Relaxed point defects in Sr3Al2P4 (C2/c)

Each is one defect in a periodic cell, named by the atoms that it adds and removes. Nearby atoms may have rearranged, and its site needn't be the most stable one. Unless it was free, the lattice is the bulk crystal's, which may come from another functional.

Na in place of one Sr atom (Al12NaP24Sr17, charge +1), relaxed in r2SCAN:
54
Lattice="0 10.1839 0 -6.7412 5.0919 6.6787 13.0566 0 6.6829" pbc="T T T"
Na 0.366 1.021 1.737
P -2.131 9.744 2.458
Sr 4.914 1.317 2.822
P 4.394 4.268 2.785
Al 2.701 8.924 2.808
Sr -1.669 6.462 3.091
P -1.662 3.368 3.202
P 4.99 8.311 3.161
Sr 1.506 3.688 3.521
P 1.497 6.913 3.489
Al 3.807 6.304 3.873
P 2.191 10.992 3.879
Al -2.832 11.578 3.857
Sr -0.054 9.336 4.855
Sr 6.45 4.015 5.016
Al 9.129 6.172 6.1
Al -4.019 6.363 6.145
P -2.271 10.966 6.063
P 4.333 5.873 6.176
Al 2.625 11.457 6.168
Sr 4.815 8.856 6.27
Sr -1.706 3.74 6.365
P -1.699 6.973 6.356
P 11.454 6.739 6.536
Sr 11.481 3.55 6.622
P 7.932 8.249 6.746
P 4.912 12 6.686
P 1.438 3.289 6.848
Sr 1.421 6.455 6.754
P -5.17 8.384 6.846
Sr -5.123 11.55 6.972
Al 10.172 8.596 7.132
P 11.012 10.73 7.073
P 8.544 4.176 7.211
Al -2.867 8.949 7.164
P 1.98 9.378 7.156
Sr 8.013 11.425 7.155
P -4.524 14.495 7.227
Al 3.725 3.839 7.279
Sr 6.442 6.051 8.347
Sr -0.202 11.126 8.306
Al 2.469 8.973 9.423
Al 9.072 3.894 9.514
P 4.261 4.308 9.623
P 4.793 8.344 9.943
Sr 4.775 11.523 9.889
Al 3.518 6.421 10.066
P 1.288 6.9 10.06
Sr 1.32 13.907 10.228
P 7.892 12.072 10.285
Sr 8.005 8.899 10.403
P 8.477 5.958 10.547
P 1.857 10.953 10.517
Sr 6.322 14.427 11.897

Na in place of one Sr atom (Al12NaP24Sr17, charge -1), relaxed in r2SCAN:
54
Lattice="0 10.1839 0 -6.7412 5.0919 6.6787 13.0566 0 6.6829" pbc="T T T"
Sr 0.041 1.113 1.726
P 4.348 4.297 2.797
P -2.154 9.397 2.802
Al 2.654 8.962 2.861
Sr 4.872 1.361 3.026
Sr -1.615 6.405 3.093
P -1.647 3.285 3.156
P 4.968 8.361 3.205
P 1.493 6.945 3.558
Na 1.648 3.724 3.809
Al 3.771 6.322 3.891
P 2.057 11.027 3.893
Al -2.792 11.45 3.853
Sr 6.469 4.104 4.978
Sr -0.088 9.245 5
Al -4.009 6.34 6.107
Al 9.193 6.347 6.142
P -2.275 11 6.139
P 10.97 0.812 6.168
P 4.343 5.889 6.164
Al 2.577 11.455 6.159
Sr -1.713 3.75 6.319
Sr 11.476 3.767 6.381
Sr 4.845 8.847 6.375
P -1.699 6.91 6.501
P 11.508 6.901 6.544
P 4.897 11.999 6.55
P -5.159 8.372 6.697
P 8.047 8.378 6.823
P 1.431 3.277 6.913
Sr 1.463 6.428 6.894
Sr 8.075 11.522 6.938
Sr -5.113 11.482 7.125
Al 3.74 3.842 7.245
P 8.577 4.285 7.168
Al -2.88 8.932 7.193
Al 10.366 8.938 7.222
P 1.983 9.389 7.225
P -4.585 14.482 7.237
Sr 6.427 6.069 8.342
Sr -0.207 11.157 8.367
Al 9.123 3.833 9.437
P 4.289 4.289 9.523
Al 2.513 8.925 9.482
Sr 4.805 11.519 9.75
P 4.827 8.36 9.857
P 7.952 11.997 10.132
P 1.354 6.9 10.174
Sr 8.019 8.856 10.252
Sr 1.388 13.938 10.254
P 8.529 5.874 10.519
P 1.926 10.983 10.545
Al 3.67 6.335 10.576
Sr 6.405 14.264 11.725
